Relaxed crystal structures

Sr3Al3TaSi2O14 (P321), relaxed in r2SCAN:
{"group": "P321", "cell": {"a": 8.235, "c": 5.005}, "sites": [["Sr", "3e", 0.4261, 0, 0], ["Al", "3f", 0.7417, 0, 0.5], ["Ta", "1a", 0, 0, 0], ["Si", "2d", "1/3", "2/3", 0.4712], ["O", "2d", "1/3", "2/3", 0.7903], ["O", "6g", 0.1034, 0.2231, 0.7637], ["O", "6g", 0.165, 0.6936, 0.3415]]}

SrAl2Si2O8 (P-4), relaxed in r2SCAN:
{"group": "P-4", "cell": {"a": 5.215, "c": 7.142}, "sites": [["Sr", "1c", 0.5, 0.5, 0], ["Si", "1a", 0, 0, 0], ["Si", "1d", 0.5, 0.5, 0.5], ["Al", "2g", 0, 0.5, 0.2635], ["O", "4h", 0.1061, 0.2483, 0.116], ["O", "4h", 0.6103, 0.7215, 0.6369]]}

Al4Si13O32 (P1), relaxed in r2SCAN:
{"group": "P1", "cell": {"a": 9.606, "b": 9.643, "c": 7.363, "alpha": 91.27, "beta": 89.39, "gamma": 92.18}, "sites": [["Al", "1a", 0.25, 0.25, 0], ["Al", "1a", -0.0265, 0.3119, 0.0985], ["Al", "1a", 0.5112, 0.2943, 0.1245], ["Al", "1a", 0.2273, 0.0601, 0.6289], ["Si", "1a", 0.2246, 0.5653, 0.6092], ["Si", "1a", -0.002, 0.8162, 0.1309], ["Si", "1a", 0.4872, 0.7819, 0.121], ["Si", "1a", 0.7176, 0.0598, 0.6243], ["Si", "1a", 0.733, 0.5614, 0.6224], ["Si", "1a", -0.0222, 0.047, -0.1408], ["Si", "1a", 0.48, 0.0416, -0.1103], ["Si", "1a", -0.0254, 0.5704, -0.1345], ["Si", "1a", 0.47, 0.5311, -0.1407], ["Si", "1a", 0.236, 0.3088, 0.3606], ["Si", "1a", 0.7458, 0.3133, 0.3834], ["Si", "1a", 0.2485, 0.8182, 0.381], ["Si", "1a", 0.7387, 0.8041, 0.3696], ["O", "1a", 0.065, 0.189, -0.051], ["O", "1a", 0.9378, 0.9463, 0.0251], ["O", "1a", 0.0802, 0.9792, 0.7172], ["O", "1a", 0.8352, 0.1014, 0.7759], ["O", "1a", 0.5668, 0.1505, 0.012], ["O", "1a", 0.4319, 0.8996, -0.0119], ["O", "1a", 0.5721, 1.0021, 0.714], ["O", "1a", 0.3284, 0.1194, 0.8366], ["O", "1a", 0.0449, 0.6946, -0.0096], ["O", "1a", 0.9121, 0.4456, -0.0177], ["O", "1a", 0.0955, 0.5065, 0.7317], ["O", "1a", 0.8494, 0.6357, 0.753], ["O", "1a", 0.5253, 0.6408, 0.0117], ["O", "1a", 0.4044, 0.3876, -0.0411], ["O", "1a", 0.602, 0.4907, 0.7347], ["O", "1a", 0.3521, 0.6018, 0.7452], ["O", "1a", 0.2835, 0.4512, 0.4637], ["O", "1a", 0.181, 0.203, 0.5075], ["O", "1a", 0.3491, 0.2311, 0.22], ["O", "1a", 0.1438, 0.3515, 0.1826], ["O", "1a", 0.8094, 0.4397, 0.511], ["O", "1a", 0.6787, 0.1943, 0.5138], ["O", "1a", 0.8662, 0.2469, 0.2616], ["O", "1a", 0.6229, 0.3771, 0.2673], ["O", "1a", 0.3163, 0.9437, 0.4982], ["O", "1a", 0.1756, 0.6992, 0.5069], ["O", "1a", 0.3653, 0.7399, 0.2619], ["O", "1a", 0.1311, 0.8733, 0.2458], ["O", "1a", 0.7775, 0.939, 0.4946], ["O", "1a", 0.6757, 0.6787, 0.4922], ["O", "1a", 0.8775, 0.7549, 0.2648], ["O", "1a", 0.6239, 0.8435, 0.2228]]}
